Relaxed crystal structures

Zn5SeS4 (P3m1), relaxed in r2SCAN+rVV10:
{"group": "P3m1", "cell": {"a": 3.828, "c": 31.452}, "sites": [["Zn", "1a", 0, 0, 0], ["Zn", "1a", 0, 0, 0.2053], ["Zn", "1a", 0, 0, 0.4102], ["Zn", "1a", 0, 0, 0.6065], ["Zn", "1a", 0, 0, 0.8033], ["Zn", "1b", "1/3", "2/3", 0.0982], ["Zn", "1b", "1/3", "2/3", 0.3031], ["Zn", "1b", "1/3", "2/3", 0.5082], ["Zn", "1b", "1/3", "2/3", 0.7049], ["Zn", "1b", "1/3", "2/3", 0.9016], ["S", "1a", 0, 0, 0.0741], ["S", "1a", 0, 0, 0.279], ["S", "1a", 0, 0, 0.4839], ["S", "1a", 0, 0, 0.6806], ["S", "1a", 0, 0, 0.8774], ["S", "1b", "1/3", "2/3", 0.5823], ["S", "1b", "1/3", "2/3", 0.779], ["S", "1b", "1/3", "2/3", 0.9757], ["Se", "1b", "1/3", "2/3", 0.1758], ["Se", "1b", "1/3", "2/3", 0.3807]]}

Cd5TeS4 (P3m1), relaxed in r2SCAN+rVV10:
{"group": "P3m1", "cell": {"a": 4.232, "c": 34.522}, "sites": [["Cd", "1a", 0, 0, 0], ["Cd", "1a", 0, 0, 0.2138], ["Cd", "1a", 0, 0, 0.4268], ["Cd", "1a", 0, 0, 0.6174], ["Cd", "1a", 0, 0, 0.8087], ["Cd", "1b", "1/3", "2/3", 0.0959], ["Cd", "1b", "1/3", "2/3", 0.309], ["Cd", "1b", "1/3", "2/3", 0.5218], ["Cd", "1b", "1/3", "2/3", 0.7131], ["Cd", "1b", "1/3", "2/3", 0.9044], ["S", "1a", 0, 0, 0.0737], ["S", "1a", 0, 0, 0.2868], ["S", "1a", 0, 0, 0.4999], ["S", "1a", 0, 0, 0.6911], ["S", "1a", 0, 0, 0.8824], ["S", "1b", "1/3", "2/3", 0.5955], ["S", "1b", "1/3", "2/3", 0.7867], ["S", "1b", "1/3", "2/3", 0.9781], ["Te", "1b", "1/3", "2/3", 0.1776], ["Te", "1b", "1/3", "2/3", 0.3907]]}

Zn5SeS4 (P3m1), relaxed in r2SCAN:
{"group": "P3m1", "cell": {"a": 3.845, "c": 31.559}, "sites": [["Zn", "1a", 0, 0, 0], ["Zn", "1a", 0, 0, 0.2053], ["Zn", "1a", 0, 0, 0.4102], ["Zn", "1a", 0, 0, 0.6065], ["Zn", "1a", 0, 0, 0.8033], ["Zn", "1b", "1/3", "2/3", 0.0982], ["Zn", "1b", "1/3", "2/3", 0.3031], ["Zn", "1b", "1/3", "2/3", 0.5082], ["Zn", "1b", "1/3", "2/3", 0.7049], ["Zn", "1b", "1/3", "2/3", 0.9016], ["S", "1a", 0, 0, 0.0742], ["S", "1a", 0, 0, 0.2791], ["S", "1a", 0, 0, 0.484], ["S", "1a", 0, 0, 0.6807], ["S", "1a", 0, 0, 0.8774], ["S", "1b", "1/3", "2/3", 0.5823], ["S", "1b", "1/3", "2/3", 0.7791], ["S", "1b", "1/3", "2/3", 0.9758], ["Se", "1b", "1/3", "2/3", 0.1759], ["Se", "1b", "1/3", "2/3", 0.3808]]}
